Relaxed structures: Amm2 BaTiO3(010) on Pm-3m CsCl(110)

1 cell of BaTiO3(010) on 1 of CsCl(110), with [100] along [001]; the film is strained by +3.0% and +1.8% in the plane and −0.6% along its normal. The learned potential PET-MAD placed the film on the substrate, for up to three pairs of terminations. DFT then relaxed up to 6 Å on each side of the interface, with the rest of the substrate held and the rest of the film rigid, and the same atoms of each slab alone.

The interface (7 Ba, 7 Cl, 7 Cs, 21 O and 7 Ti atoms), relaxed in r2SCAN+rVV10:
49
Lattice="4.0925 0 0 0 5.7877 0 0 0 51.84" pbc="T T F"
Cs 0.004 -0.001 6.671
Cl 2.047 2.89 6.692
Cl 2.044 0.001 9.538
Cs 0.008 2.9 9.559
Cs 0 0 12.47
Cl 2.046 2.894 12.47
Cl 2.046 0 15.364
Cs 0 2.894 15.364
Cs 0 0 18.258
Cl 2.046 2.894 18.258
Cl 2.05 0.009 21.088
Cs 0.005 2.895 21.209
Cs 0.003 5.733 23.943
Cl 2.036 3.06 24.411
O 2.06 0.407 25.98
Ba 4.034 2.012 26.993
O 0.045 4.743 27.213
Ti 1.933 5.045 27.279
O 2.056 3.228 28.435
O 2.033 0.424 28.67
O 0.052 1.943 29.913
Ti 1.896 2.081 29.906
Ba 4.03 4.88 29.997
O 2.027 3.358 31.281
O 2.022 0.47 31.41
Ba 4.056 2.013 32.758
O 4.055 4.824 32.757
Ti 2.011 5.006 32.758
O 2.01 0.42 34.147
O 2.008 3.315 34.184
O 4.055 1.93 35.575
Ti 2.011 2.112 35.576
Ba 4.056 4.907 35.576
O 2.008 0.421 37.002
O 2.01 3.314 36.965
Ba 4.056 2.013 38.394
O 4.055 4.824 38.393
Ti 2.011 5.006 38.394
O 2.01 0.42 39.783
O 2.008 3.315 39.82
O 3.98 1.935 41.236
Ti 2.13 2.083 41.242
Ba 4.09 4.864 41.16
O 1.993 0.431 42.492
O 1.978 3.235 42.697
Ti 2.089 5.099 43.909
O 3.989 4.728 43.974
Ba 4.091 1.96 44.13
O 1.99 0.52 45.148

The strained slab of Amm2 BaTiO3(010) alone (7 Ba, 21 O and 7 Ti atoms), relaxed in r2SCAN+rVV10:
35
Lattice="4.0925 0 0 0 5.7877 0 0 0 33.6" pbc="T T F"
O 2.033 0.521 7.239
Ba 4.035 1.958 8.248
O 0.035 4.748 8.428
Ti 1.94 5.1 8.479
O 2.047 3.231 9.651
O 2.03 0.432 9.901
O 0.046 1.948 11.131
Ti 1.897 2.099 11.127
Ba 4.031 4.883 11.216
O 2.024 3.369 12.501
O 2.02 0.477 12.634
Ba 4.055 2.023 13.981
O 4.054 4.833 13.98
Ti 2.009 5.016 13.982
O 2.009 0.43 15.37
O 2.007 3.325 15.408
O 4.054 1.939 16.798
Ti 2.009 2.122 16.8
Ba 4.055 4.917 16.799
O 2.007 0.431 18.226
O 2.009 3.324 18.189
Ba 4.055 2.023 19.617
O 4.054 4.833 19.616
Ti 2.009 5.016 19.618
O 2.009 0.43 21.006
O 2.007 3.325 21.044
Ba 4.088 4.874 22.384
O 3.978 1.945 22.459
Ti 2.129 2.093 22.466
O 1.991 0.441 23.715
O 1.976 3.245 23.92
Ti 2.087 5.108 25.132
O 3.987 4.738 25.198
Ba 4.089 1.97 25.354
O 1.989 0.53 26.372
